Relaxed point defects in ScSiSe3 (P-31m)

Each is one defect in a periodic cell, named by the atoms that it adds and removes. Nearby atoms may have rearranged, and its site needn't be the most stable one. Unless it was free, the lattice is the bulk crystal's, which may come from another functional.

One interstitial Sc atom (Sc25Se72Si24, charge +3), relaxed in r2SCAN+rVV10:
121
Lattice="12.9765 0 -6.6878 -6.4882 11.238 -6.6878 6.4882 11.238 6.6878" pbc="T T T"
Si 6.388 11.276 -12.252
Sc 9.724 13.107 -10.032
Se -2.19 11.19 -8.455
Se 10.813 3.709 -8.436
Se 7.52 5.613 -8.42
Se 4.349 7.527 -8.407
Se 10.839 7.535 -8.393
Se 1.105 9.318 -8.411
Se 7.624 9.289 -8.44
Se 4.288 11.228 -8.426
Se 1.1 13.139 -8.397
Se 4.35 14.942 -8.399
Se 7.479 16.848 -8.431
Se 10.827 18.769 -8.427
Se 10.791 11.271 -8.337
Se 7.609 13.116 -8.336
Se 10.798 14.949 -8.348
Si 9.716 5.623 -7.811
Si 6.472 11.133 -7.812
Si 0.01 11.223 -7.814
Si 9.653 16.924 -7.813
Sc 12.898 3.757 -6.742
Sc 6.476 7.457 -6.691
Sc 3.242 9.343 -6.688
Sc 3.246 13.102 -6.687
Sc 12.972 18.734 -6.688
Sc 9.704 9.292 -6.636
Sc 6.435 15.046 -6.633
Sc 9.736 13.114 -6.45
Si 3.241 5.61 -5.565
Si 9.726 5.602 -5.567
Si 0.015 11.133 -5.563
Si 6.479 11.225 -5.562
Si 12.992 11.239 -5.562
Si 3.228 16.872 -5.565
Si 9.722 16.872 -5.561
Se 8.622 3.703 -4.956
Se 5.449 5.617 -4.967
Se 11.943 5.619 -4.985
Se 2.143 7.527 -4.96
Se 5.382 9.319 -4.971
Se 11.878 9.337 -4.98
Se -4.303 11.269 -5.039
Se -1.118 13.115 -5.028
Se 5.39 13.14 -4.972
Se 2.135 14.942 -4.983
Se 11.927 16.859 -4.98
Se 8.624 18.775 -4.965
Se 11.867 20.573 -4.951
Se 11.857 1.958 -4.937
Se 8.621 7.51 -4.942
Se -1.137 9.286 -4.945
Se 2.199 11.231 -4.948
Se 8.68 11.196 -4.923
Se 11.92 13.159 -4.914
Se 8.597 14.98 -4.92
Se 5.435 16.881 -4.948
Se 1.061 1.919 -1.766
Se 4.378 3.741 -1.773
Se 1.049 5.617 -1.709
Se 7.54 5.636 -1.739
Se 4.355 7.535 -1.716
Se 10.838 7.539 -1.733
Se 1.108 9.336 -1.748
Se 7.595 9.328 -1.73
Se 14.076 9.33 -1.728
Se 4.288 11.236 -1.72
Se 10.767 11.236 -1.726
Se 17.252 11.238 -1.719
Se 14.078 13.15 -1.722
Se 1.124 13.196 -1.743
Se 7.597 13.151 -1.725
Se 4.356 14.939 -1.739
Se 10.838 14.942 -1.732
Se 1.034 16.852 -1.704
Se 7.53 16.851 -1.721
Se 4.361 18.743 -1.739
Se 1.097 20.572 -1.717
Si 3.254 5.631 -1.126
Si 9.747 5.632 -1.122
Si 6.498 11.243 -1.123
Si 12.968 11.24 -1.123
Si 0.1 11.275 -1.125
Si 3.251 16.835 -1.122
Si 9.738 16.846 -1.122
Sc 3.25 1.871 -0.238
Sc 6.535 3.804 -0.053
Sc 3.27 20.526 -0.055
Sc 0.011 7.497 -0.001
Sc 6.513 7.523 0.003
Sc 12.957 7.525 -0.003
Sc 3.26 9.375 0
Sc 9.73 9.376 0
Sc 16.199 9.377 -0.001
Sc 3.286 13.112 -0.003
Sc 9.736 13.111 0
Sc 16.186 13.114 0.001
Sc 6.499 14.976 0
Sc 12.965 14.977 0
Sc 6.509 18.694 0.003
Sc 0.075 14.996 0.054
Si 3.325 5.687 1.125
Si 6.498 11.241 1.121
Si 12.969 11.246 1.122
Si 3.265 16.861 1.122
Se 2.18 3.708 1.648
Se 5.5 5.612 1.745
Se 2.151 7.529 1.748
Se 8.629 7.539 1.739
Se 5.387 9.33 1.719
Se 11.87 9.33 1.721
Se 2.214 11.241 1.718
Se 8.699 11.24 1.724
Se 15.179 11.241 1.72
Se 5.391 13.149 1.729
Se 11.873 13.153 1.733
Se 2.165 14.947 1.738
Se 8.628 14.942 1.725
Se 5.461 16.854 1.733
Se 2.141 18.771 1.71
Si 6.474 11.236 5.56
